Relaxed point defects in ZrW2O8 (P213)

Each is one defect in a periodic cell, named by the atoms that it adds and removes. Nearby atoms may have rearranged, and its site needn't be the most stable one. Unless it was free, the lattice is the bulk crystal's, which may come from another functional.

F in place of one O atom (FO63W16Zr8, charge -1, atomic moments summing to 1.8 μB), loosely relaxed in r2SCAN:
88
Lattice="9.2095 9.2095 0 9.2095 0 -9.2095 0 9.2095 -9.2095" pbc="T T T"
O 16.617 16.712 -18.103
O 14.133 15.613 -16.748
O 12.132 13.49 -16.604
Zr 11.53 11.533 -16.096
Zr 16.093 16.127 -16.13
O 8.812 7.414 -15.571
O 10.962 9.622 -15.625
O 15.5 18.09 -15.603
O 13.486 11.02 -15.494
W 10.061 8.364 -14.666
O 15.647 15.521 -14.283
O 11.013 12.139 -14.144
F 13.717 13.728 -13.867
O 9.075 9.357 -13.665
O 6.384 10.895 -13.489
O 15.608 10.877 -13.489
O 11.022 7.457 -13.421
W 14.857 14.858 -12.766
W 10.598 12.421 -12.422
O 8.875 12.014 -12.135
O 18.095 12.022 -12.13
O 13.353 15.657 -12.079
O 10.894 4.933 -12.032
O 15.544 13.355 -11.968
O 10.876 14.138 -12.014
O 6.801 6.8 -11.638
Zr 11.483 6.89 -11.496
Zr 6.923 11.484 -11.531
Zr 16.129 11.498 -11.534
Zr 11.497 16.097 -11.503
O 11.599 11.412 -11.414
O 2.837 8.821 -11.008
O 12.088 8.796 -11.027
O 16.719 9.53 -10.999
O 7.497 9.557 -11.004
O 4.999 11.02 -10.959
O 9.557 7.425 -10.926
O 14.218 11.006 -10.935
O 9.527 16.62 -10.905
W 7.827 7.829 -10.6
W 3.749 10.063 -10.055
W 12.965 10.049 -10.049
O 7.416 2.844 -9.604
O 7.385 12.088 -9.623
O 12.018 6.278 -9.547
O 12.012 15.506 -9.536
O 9.373 13.947 -9.358
O 9.36 4.751 -9.341
O 4.741 9.069 -9.061
O 13.945 9.061 -9.037
O 7.409 7.488 -8.876
O 2.793 10.97 -8.799
O 11.988 10.951 -8.806
W 8.363 3.751 -8.356
W 8.365 12.963 -8.371
W 3.206 5.991 -7.822
W 12.417 5.999 -7.822
O 9.62 2.788 -7.457
O 4.926 6.385 -7.532
O 9.613 11.991 -7.47
O 7.455 4.997 -7.396
O 12.113 13.479 -7.423
O 7.476 14.214 -7.414
O 6.999 2.391 -6.997
O 7.011 11.588 -7.004
Zr 6.885 6.923 -6.947
Zr 11.52 11.524 -6.899
O 2.212 7.004 -6.814
O 11.41 7.015 -6.827
O 6.274 8.868 -6.399
O 10.943 9.617 -6.426
O 8.792 7.394 -6.344
O 13.473 10.997 -6.303
W 5.985 1.388 -5.998
W 5.995 10.594 -5.997
W 10.041 8.368 -5.458
O 6.399 6.329 -5.032
O 10.998 12.12 -4.944
O 4.44 4.444 -4.755
O 9.05 9.373 -4.474
O 10.996 7.477 -4.205
W 5.44 5.443 -3.771
W 1.391 3.213 -3.223
O 4.187 6.414 -2.882
O 6.336 4.189 -2.809
O 6.801 6.805 -2.415
O 2.397 2.216 -2.211
W 7.807 7.807 -1.401

F in place of one O atom (FO63W16Zr8, atomic moments summing to 0.9 μB), loosely relaxed in r2SCAN:
88
Lattice="9.2095 9.2095 0 9.2095 0 -9.2095 0 9.2095 -9.2095" pbc="T T T"
O 16.623 16.692 -18.091
O 14.123 15.615 -16.742
O 12.122 13.492 -16.594
Zr 11.522 11.527 -16.103
Zr 16.081 16.122 -16.116
O 8.802 7.398 -15.562
O 10.94 9.625 -15.614
O 15.502 18.094 -15.613
O 13.486 11.028 -15.497
W 10.048 8.356 -14.66
O 15.601 15.553 -14.251
O 11.022 12.132 -14.142
F 13.733 13.703 -13.869
O 9.054 9.337 -13.656
O 6.399 10.895 -13.489
O 15.609 10.899 -13.486
O 11.005 7.451 -13.406
W 14.846 14.801 -12.757
W 10.602 12.422 -12.424
O 8.874 12.026 -12.14
O 18.087 12.013 -12.119
O 13.376 15.679 -12.125
O 10.887 4.934 -12.025
O 15.569 13.372 -11.963
O 10.906 14.137 -12.018
O 6.801 6.789 -11.613
Zr 11.496 6.884 -11.496
Zr 16.149 11.429 -11.522
Zr 6.92 11.511 -11.541
Zr 11.494 16.102 -11.51
O 11.594 11.409 -11.414
O 2.843 8.814 -11.02
O 12.069 8.794 -11.016
O 7.511 9.54 -10.997
O 16.73 9.51 -10.988
O 5.01 11.013 -10.971
O 14.221 11.007 -10.963
O 9.538 7.425 -10.886
O 9.534 16.6 -10.899
W 7.823 7.832 -10.6
W 3.758 10.056 -10.066
W 12.967 10.051 -10.058
O 7.396 2.847 -9.622
O 7.397 12.071 -9.629
O 12.008 6.274 -9.548
O 12.022 15.508 -9.548
O 9.333 4.751 -9.37
O 9.345 13.968 -9.36
O 4.759 9.054 -9.09
O 13.967 9.062 -9.07
O 7.443 7.519 -8.882
O 12.009 10.946 -8.801
O 2.811 10.953 -8.798
W 8.351 3.755 -8.37
W 8.358 12.968 -8.37
W 3.211 5.999 -7.83
W 12.407 5.998 -7.82
O 9.617 2.804 -7.476
O 4.934 6.397 -7.537
O 9.619 12.011 -7.477
O 7.455 5.012 -7.411
O 12.122 13.488 -7.427
O 7.46 14.209 -7.4
O 6.999 2.397 -7.005
O 7.005 11.584 -7.009
Zr 6.881 6.925 -6.929
Zr 11.526 11.534 -6.894
O 2.215 7.008 -6.819
O 11.401 7.017 -6.829
O 8.784 7.409 -6.353
O 6.266 8.874 -6.398
O 10.939 9.63 -6.416
O 13.481 11.005 -6.297
W 5.992 1.391 -6.001
W 5.99 10.598 -5.996
W 10.038 8.375 -5.458
O 6.41 6.342 -5.022
O 10.997 12.127 -4.936
O 4.447 4.461 -4.76
O 9.044 9.368 -4.466
O 10.99 7.475 -4.206
W 5.441 5.453 -3.769
W 1.385 3.213 -3.216
O 4.191 6.422 -2.877
O 6.332 4.197 -2.803
O 6.806 6.792 -2.399
O 2.395 2.216 -2.209
W 7.816 7.782 -1.385

F in place of one O atom (FO127W32Zr16, charge +1), loosely relaxed in r2SCAN:
176
Lattice="9.2095 -9.2095 -9.2095 9.2095 9.2095 -9.2095 9.2095 -9.2095 9.2095" pbc="T T T"
O 18.011 -1.81 -15.562
W 15.206 1.388 -15.207
O 15.626 -2.869 -14.219
O 18.27 0.138 -13.67
O 15.606 1.693 -13.488
W 14.655 -3.763 -12.966
O 13.41 -2.796 -12.068
O 15.553 -5.008 -11.998
O 20.118 -4.281 -12.024
O 16.029 -2.387 -11.622
Zr 11.502 -2.322 -11.496
Zr 20.711 -2.325 -11.495
Zr 11.524 6.886 -11.498
O 11.591 2.215 -11.418
O 14.221 -7.395 -10.953
O 23.441 -7.414 -10.956
O 12.076 -0.411 -11.019
O 16.737 0.336 -11.021
O 14.223 1.811 -10.951
O 18.753 -1.785 -10.922
W 17.038 -1.381 -10.628
W 12.971 0.844 -10.055
O 16.61 -6.34 -9.619
O 12.029 -2.919 -9.531
O 21.228 -2.907 -9.533
O 12.014 6.3 -9.539
O 18.554 -4.445 -9.355
O 13.965 -0.149 -9.065
O 16.637 -1.68 -8.9
O 12.01 -7.465 -8.8
O 21.223 -7.483 -8.803
O 12.005 1.735 -8.801
W 17.571 -5.447 -8.364
W 12.426 -3.211 -7.809
W 21.628 -3.213 -7.813
W 12.422 5.995 -7.819
O 9.623 -6.409 -7.471
O 18.831 -6.413 -7.482
O 14.146 -2.81 -7.485
O 9.618 2.803 -7.488
O 12.138 -4.927 -7.385
O 21.331 -4.935 -7.419
O 7.468 -4.199 -7.395
O 16.67 -4.191 -7.395
O 12.12 4.275 -7.421
O 7.465 5.022 -7.413
O 7.004 -6.818 -6.999
O 16.217 -6.814 -7
Zr 16.112 -2.267 -6.996
Zr 16.097 -11.499 -6.915
Zr 25.306 -11.499 -6.896
Zr 11.525 -6.895 -6.896
Zr 20.74 -6.892 -6.891
Zr 11.529 2.319 -6.893
O 11.42 -11.419 -6.813
O 20.636 -11.42 -6.815
O 11.419 -2.209 -6.805
O 20.621 -2.211 -6.804
O 15.497 -9.535 -6.387
O 24.719 -9.541 -6.405
O 10.955 -8.798 -6.409
O 20.154 -8.799 -6.414
O 15.509 -0.344 -6.386
O 10.941 0.408 -6.413
O 18.008 -11.018 -6.343
O 13.495 -7.381 -6.286
O 22.696 -7.42 -6.302
O 8.801 -1.81 -6.339
O 17.994 -1.824 -6.334
O 13.487 1.783 -6.297
W 15.209 -7.812 -5.994
W 15.205 1.38 -5.99
W 10.059 -10.059 -5.452
W 19.262 -10.053 -5.448
W 19.256 -0.855 -5.448
W 10.056 -0.849 -5.445
O 15.624 -12.07 -5.007
O 6.423 -2.869 -5.007
O 15.623 -2.882 -5.007
O 11.033 -6.281 -4.929
O 20.203 -6.294 -4.933
O 11 2.909 -4.937
O 22.878 -4.756 -4.752
O 13.665 4.458 -4.754
F 13.709 -4.667 -4.666
O 18.266 -9.062 -4.456
O 18.253 0.127 -4.454
O 9.065 0.138 -4.447
O 15.607 -7.486 -4.273
O 6.396 1.699 -4.281
O 15.604 1.679 -4.267
O 11.022 -10.949 -4.197
O 20.228 -10.946 -4.193
O 11.023 -1.748 -4.186
W 14.655 -12.967 -3.762
W 5.453 -3.764 -3.763
W 14.818 -3.592 -3.59
W 10.609 -5.992 -3.213
W 19.799 -5.989 -3.215
W 10.604 3.209 -3.215
O 13.41 -11.998 -2.866
O 8.886 -6.384 -2.921
O 18.073 -6.381 -2.915
O 4.199 -2.795 -2.868
O 13.415 -2.777 -2.864
O 8.883 2.811 -2.911
O 15.552 -14.221 -2.794
O 20.113 -13.487 -2.815
O 6.352 -5.009 -2.796
O 15.534 -5.007 -2.79
O 10.937 -4.273 -2.81
O 20.1 -4.267 -2.815
O 16.03 -11.626 -2.383
O 6.788 -2.387 -2.382
O 16 -2.425 -2.422
Zr 16.153 -6.998 -2.308
Zr 6.922 -6.918 -2.323
Zr 11.419 -2.306 -2.262
Zr 6.923 2.293 -2.325
O 11.608 -7.003 -2.211
O 2.39 2.208 -2.209
O 11.609 2.2 -2.211
O 12.081 -9.62 -1.81
O 16.739 -8.901 -1.783
O 14.23 -7.396 -1.751
O 2.86 -0.409 -1.812
O 12.081 -0.424 -1.822
O 7.497 0.335 -1.784
O 16.74 0.314 -1.774
O 18.754 -11.021 -1.685
O 9.514 -1.784 -1.681
O 18.736 -1.772 -1.679
W 17.038 -10.629 -1.379
W 7.788 -1.38 -1.378
W 17.033 -1.389 -1.388
W 3.758 0.849 -0.851
W 12.971 0.838 -0.855
W 12.973 -8.364 -0.849
O 16.608 -15.563 -0.409
O 7.4 -6.345 -0.411
O 16.596 -6.336 -0.426
O 12.029 -2.908 -0.338
O 18.551 -13.666 -0.151
O 9.352 -4.453 -0.152
O 18.542 -4.451 -0.166
O 13.973 -9.353 0.137
O 13.966 -0.163 0.125
O 4.751 -0.147 0.136
O 16.636 -10.92 0.337
O 7.398 -1.682 0.339
O 16.646 -1.68 0.315
O 12.006 -7.478 0.407
W 17.569 -14.662 0.847
W 8.364 -5.449 0.843
W 17.564 -5.448 0.836
W 12.429 -3.213 1.385
O 14.139 -12.022 1.701
O 9.62 -6.416 1.732
O 4.932 -2.815 1.695
O 14.152 -2.814 1.682
O 12.125 -4.933 1.784
O 7.471 -4.197 1.812
O 7.002 -6.824 2.218
O 16.209 -6.808 2.201
Zr 16.096 -11.496 2.294
Zr 11.527 -6.891 2.318
O 15.511 -9.536 2.81
O 10.934 -8.802 2.803
O 13.484 -7.419 2.908
W 15.206 -7.815 3.208
O 10.999 -6.301 4.274
O 13.663 -4.753 4.46
O 11.005 -10.952 5.025
W 10.598 -5.997 5.994
O 8.877 -6.404 6.297
Zr 6.92 -6.897 6.886

F in place of one O atom (FO63W16Zr8, charge +1), loosely relaxed in HSE06:
88
Lattice="9.2095 9.2095 0 9.2095 0 -9.2095 0 9.2095 -9.2095" pbc="T T T"
O 16.618 16.732 -18.1
O 14.138 15.6 -16.7
O 12.135 13.481 -16.603
Zr 16.106 16.14 -16.184
Zr 11.51 11.511 -16.117
O 10.937 9.612 -15.608
O 15.5 18.074 -15.597
O 8.781 7.382 -15.543
O 13.482 11.03 -15.497
W 10.053 8.34 -14.661
O 15.619 15.545 -14.206
O 11.022 12.136 -14.148
F 13.738 13.766 -13.86
O 9.061 9.315 -13.669
O 6.397 10.887 -13.488
O 15.598 10.929 -13.49
O 10.999 7.449 -13.395
W 14.834 14.841 -12.785
W 10.601 12.426 -12.437
O 8.881 12.031 -12.143
O 18.07 12.035 -12.132
O 13.426 15.636 -12.066
O 10.884 4.933 -12.021
O 15.541 13.422 -12
O 10.933 14.138 -12.028
O 6.803 6.797 -11.624
Zr 11.517 6.881 -11.495
Zr 16.139 11.442 -11.521
Zr 6.921 11.518 -11.539
Zr 11.441 16.109 -11.486
O 11.592 11.415 -11.438
O 2.869 8.785 -11.037
O 12.068 8.789 -11.011
O 7.539 9.527 -10.983
O 16.728 9.527 -11.008
O 5.018 11.003 -10.973
O 14.222 11.018 -10.968
O 9.529 7.44 -10.874
O 9.524 16.618 -10.896
W 7.831 7.831 -10.588
W 3.754 10.056 -10.081
W 12.963 10.058 -10.069
O 7.383 2.874 -9.638
O 7.406 12.066 -9.63
O 12.026 15.504 -9.55
O 12.026 6.276 -9.536
O 9.311 4.752 -9.358
O 9.32 13.966 -9.349
O 4.747 9.064 -9.107
O 13.966 9.075 -9.096
O 7.433 7.54 -8.892
O 2.807 10.938 -8.808
O 12.015 10.939 -8.801
W 8.338 3.758 -8.366
W 8.35 12.963 -8.363
W 3.216 5.988 -7.832
W 12.425 5.983 -7.817
O 9.612 2.811 -7.485
O 4.931 6.398 -7.533
O 9.62 12.017 -7.484
O 7.447 5.021 -7.417
O 12.132 13.482 -7.433
O 7.451 14.224 -7.403
O 6.984 2.375 -7.001
O 6.987 11.592 -7.001
Zr 6.88 6.922 -6.901
Zr 11.525 11.525 -6.894
O 2.21 6.983 -6.828
O 11.417 6.983 -6.822
O 8.788 7.411 -6.352
O 6.271 8.881 -6.392
O 10.939 9.62 -6.401
O 13.482 10.987 -6.289
W 5.987 1.375 -5.993
W 5.982 10.601 -5.994
W 10.058 8.351 -5.454
O 6.404 6.344 -5.012
O 10.985 12.134 -4.939
O 4.459 4.46 -4.752
O 9.075 9.323 -4.45
O 11.016 7.449 -4.194
W 5.443 5.444 -3.766
W 1.372 3.219 -3.224
O 4.195 6.404 -2.866
O 6.342 4.196 -2.805
O 6.811 6.815 -2.392
O 2.371 2.21 -2.227
W 7.81 7.812 -1.396

F in place of one O atom (FO63W16Zr8, atomic moments summing to 0.9 μB), loosely relaxed in HSE06:
88
Lattice="9.2095 9.2095 0 9.2095 0 -9.2095 0 9.2095 -9.2095" pbc="T T T"
O 16.631 16.697 -18.085
O 14.126 15.61 -16.757
O 12.126 13.489 -16.607
Zr 11.52 11.525 -16.105
Zr 16.081 16.112 -16.099
O 8.806 7.401 -15.568
O 10.944 9.624 -15.614
O 15.496 18.095 -15.611
O 13.483 11.017 -15.491
W 10.057 8.349 -14.671
O 15.602 15.564 -14.25
O 11.012 12.137 -14.144
F 13.739 13.71 -13.864
O 9.067 9.322 -13.672
O 6.394 10.889 -13.485
O 15.605 10.887 -13.483
O 11.004 7.449 -13.407
W 14.852 14.8 -12.75
W 10.593 12.431 -12.432
O 8.872 12.029 -12.145
O 18.086 12.016 -12.126
O 13.378 15.686 -12.12
O 10.878 4.94 -12.031
O 15.577 13.372 -11.96
O 10.893 14.14 -12.023
O 6.812 6.801 -11.599
Zr 11.503 6.888 -11.502
Zr 16.144 11.434 -11.519
Zr 6.916 11.517 -11.537
Zr 11.509 16.105 -11.52
O 11.581 11.421 -11.425
O 2.835 8.82 -11.016
O 12.061 8.795 -11.014
O 7.52 9.536 -10.991
O 16.739 9.512 -10.98
O 5.011 11.011 -10.974
O 14.219 11.002 -10.966
O 9.534 7.432 -10.884
O 9.54 16.605 -10.892
W 7.83 7.838 -10.591
W 3.748 10.066 -10.073
W 12.956 10.06 -10.067
O 7.4 2.839 -9.618
O 12.01 6.267 -9.553
O 7.399 12.064 -9.627
O 12.029 15.501 -9.55
O 9.315 4.737 -9.357
O 9.331 13.95 -9.346
O 4.743 9.069 -9.105
O 13.948 9.075 -9.085
O 7.443 7.53 -8.883
O 2.811 10.957 -8.798
O 12.01 10.951 -8.802
W 8.343 3.745 -8.36
W 8.35 12.958 -8.361
W 3.22 5.991 -7.838
W 12.417 5.989 -7.831
O 9.616 2.806 -7.472
O 4.937 6.392 -7.543
O 9.619 12.011 -7.472
O 7.451 5.013 -7.415
O 12.128 13.487 -7.431
O 7.457 14.205 -7.402
O 6.988 2.389 -6.991
O 6.994 11.57 -6.997
Zr 6.883 6.92 -6.921
Zr 11.524 11.531 -6.897
O 2.228 6.997 -6.832
O 11.411 7.004 -6.845
O 8.785 7.411 -6.362
O 6.26 8.871 -6.393
O 10.944 9.628 -6.417
O 13.48 11.001 -6.29
W 5.985 1.384 -5.992
W 5.982 10.59 -5.987
W 10.047 8.366 -5.47
O 6.411 6.348 -5.016
O 10.993 12.134 -4.938
O 4.466 4.479 -4.741
O 9.057 9.354 -4.487
O 10.987 7.474 -4.21
W 5.454 5.464 -3.756
W 1.376 3.223 -3.224
O 4.195 6.423 -2.871
O 6.337 4.198 -2.802
O 6.822 6.802 -2.384
O 2.386 2.233 -2.22
W 7.829 7.79 -1.372

F in place of one O atom (FO63W16Zr8, charge -1, atomic moments summing to 1.8 μB), loosely relaxed in HSE06:
88
Lattice="9.2095 9.2095 0 9.2095 0 -9.2095 0 9.2095 -9.2095" pbc="T T T"
O 16.625 16.721 -18.099
O 14.137 15.609 -16.77
O 12.137 13.488 -16.619
Zr 11.533 11.534 -16.094
Zr 16.097 16.115 -16.108
O 8.827 7.422 -15.59
O 10.974 9.624 -15.624
O 15.491 18.093 -15.603
O 13.487 11.007 -15.49
W 10.074 8.358 -14.68
O 15.665 15.543 -14.288
O 11.002 12.143 -14.143
F 13.728 13.736 -13.865
O 9.088 9.342 -13.687
O 6.374 10.884 -13.482
O 15.607 10.858 -13.487
O 11.021 7.457 -13.421
W 14.869 14.873 -12.752
W 10.583 12.432 -12.429
O 8.866 12.017 -12.144
O 18.097 12.021 -12.138
O 13.344 15.676 -12.066
O 10.882 4.94 -12.042
O 15.559 13.347 -11.952
O 10.857 14.142 -12.02
O 6.812 6.812 -11.62
Zr 11.486 6.894 -11.502
Zr 6.916 11.488 -11.527
Zr 16.117 11.521 -11.53
Zr 11.516 16.102 -11.514
O 11.578 11.427 -11.422
O 2.821 8.834 -11
O 12.072 8.797 -11.027
O 16.724 9.532 -10.993
O 7.501 9.551 -11.008
O 4.999 11.019 -10.962
O 9.551 7.418 -10.92
O 14.209 11.001 -10.935
O 9.528 16.63 -10.898
W 7.832 7.834 -10.591
W 3.735 10.076 -10.062
W 12.949 10.056 -10.057
O 7.424 2.828 -9.589
O 12.019 6.27 -9.555
O 7.388 12.07 -9.623
O 12.014 15.497 -9.533
O 9.363 13.918 -9.352
O 9.344 4.731 -9.327
O 4.723 9.084 -9.078
O 13.917 9.071 -9.049
O 7.409 7.491 -8.877
O 2.794 10.979 -8.797
O 11.985 10.957 -8.807
W 8.359 12.948 -8.366
W 8.358 3.737 -8.343
W 3.216 5.981 -7.829
W 12.428 5.991 -7.836
O 4.934 6.377 -7.542
O 9.611 11.988 -7.464
O 9.622 2.792 -7.443
O 7.454 4.996 -7.396
O 12.12 13.476 -7.425
O 7.479 14.207 -7.421
O 6.99 2.384 -6.977
O 7 11.572 -6.993
Zr 6.889 6.915 -6.939
Zr 11.517 11.519 -6.902
O 2.231 6.993 -6.82
O 11.423 7.003 -6.845
O 8.793 7.392 -6.358
O 6.269 8.863 -6.401
O 10.951 9.614 -6.429
O 13.473 10.995 -6.297
W 5.977 1.381 -5.989
W 5.989 10.581 -5.987
W 10.048 8.359 -5.473
O 6.401 6.337 -5.027
O 10.996 12.126 -4.945
O 4.464 4.467 -4.735
O 9.059 9.36 -4.503
O 10.992 7.479 -4.213
W 5.455 5.458 -3.754
W 1.383 3.223 -3.231
O 4.189 6.411 -2.872
O 6.341 4.191 -2.805
O 6.812 6.816 -2.401
O 2.39 2.236 -2.219
W 7.816 7.819 -1.39
